Relaxed structures from a DFT study of the aqueous cleavage of the Al-N bond of [Al(OH)3-NH2]⁻ (a cluster model of AlN in an alkali) by F⁻; 3 further explicit waters

They can include metastable forms and fragments. Learned potentials proposed many of the starting structures.

The reactants' complex (1 Al, 1 F, 11 H, 1 N and 6 O atoms, charge -2, singlet), relaxed in B3LYP-D4 in a continuum of water:
20
pbc="F F F"
O 2.021 1.249 1.6
Al 1.194 0.566 0.14
O 1.163 -1.234 -0.131
O 0.048 1.605 -0.823
N -0.428 0.244 1.43
F -2.816 -1.033 0.364
O -1.022 -2.849 -0.172
O 2.683 0.886 -0.941
O -2.43 0.72 -1.527
H 2.917 1.552 1.403
H 1.868 -1.534 -0.721
H 0.482 2.026 -1.576
H -1.267 -0.198 1.019
H -0.738 1.127 1.842
H -0.202 -2.29 -0.169
H -1.747 -2.195 0.025
H 2.568 0.613 -1.861
H -0.149 -0.348 2.216
H -1.526 1.054 -1.295
H -2.62 0.041 -0.823

The products' complex (1 Al, 1 F, 11 H, 1 N and 6 O atoms, charge -2, singlet), relaxed in B3LYP-D4 in a continuum of water:
20
pbc="F F F"
O -1.602 -0.839 -0.471
Al -1.317 0.125 1.063
O -0.2 1.569 1.107
O -2.226 -0.311 2.582
N 1.698 1.443 -1.281
F -2.722 1.234 0.583
O 1.643 -2.312 -0.323
O 0.129 -1.038 1.449
O 0.363 -0.751 -2.342
H -2.392 -0.505 -0.916
H -0.69 2.388 0.953
H -1.749 -0.969 3.103
H 1.121 1.567 -0.436
H 2.653 1.252 -0.973
H 1.322 -1.893 -1.149
H 1.093 -1.846 0.377
H 0.666 -0.723 2.188
H 1.721 2.34 -1.771
H -0.389 -0.788 -1.689
H 0.877 0.057 -2.054

An intermediate (1 Al, 1 F, 11 H, 1 N and 6 O atoms, charge -2, singlet), relaxed in B3LYP-D4 in a continuum of water:
20
pbc="F F F"
O 0.377 0.744 -1.812
Al 0.042 1.587 -0.243
O -1.386 1.131 0.774
O 1.288 2.697 0.445
N 1.061 0.04 0.68
F -0.868 2.932 -1.071
O -1.902 -1.365 1.771
O -0.109 -2.703 0.372
O 0.456 -1.977 -2.101
H -0.015 1.202 -2.567
H -2.165 1.673 0.593
H 1.13 3.619 0.205
H 1.13 0.194 1.688
H 0.642 -0.902 0.555
H 0.562 -3.206 0.854
H -1.751 -0.447 1.433
H -1.215 -1.915 1.278
H 0.269 -2.292 -1.161
H 2.023 -0.022 0.338
H 0.43 -0.99 -2.031

A reactant or product on its own (1 Al, 5 H, 1 N and 3 O atoms, charge -1, singlet), relaxed in B3LYP-D4 in a continuum of water:
10
pbc="F F F"
N -0.769 0.861 0.921
Al 0.223 -0.254 -0.141
O -0.283 -1.943 0.098
O 0.084 0.302 -1.828
O 1.969 -0.392 0.179
H -0.775 1.87 0.774
H -0.891 0.688 1.918
H -1.234 -2.11 0.071
H -0.803 0.553 -2.12
H 2.479 0.426 0.128

A reactant or product on its own (1 Al, 1 F, 3 H and 3 O atoms, charge -1, singlet), relaxed in B3LYP-D4 in a continuum of water:
8
pbc="F F F"
O 1.038 1.408 -0.233
Al -0.115 0.078 -0.244
O 0.54 -1.481 0.253
O -1.475 0.468 0.801
F -0.622 -0.014 -1.892
H 1.477 1.605 0.605
H 1.279 -1.834 -0.261
H -2.123 -0.229 0.97
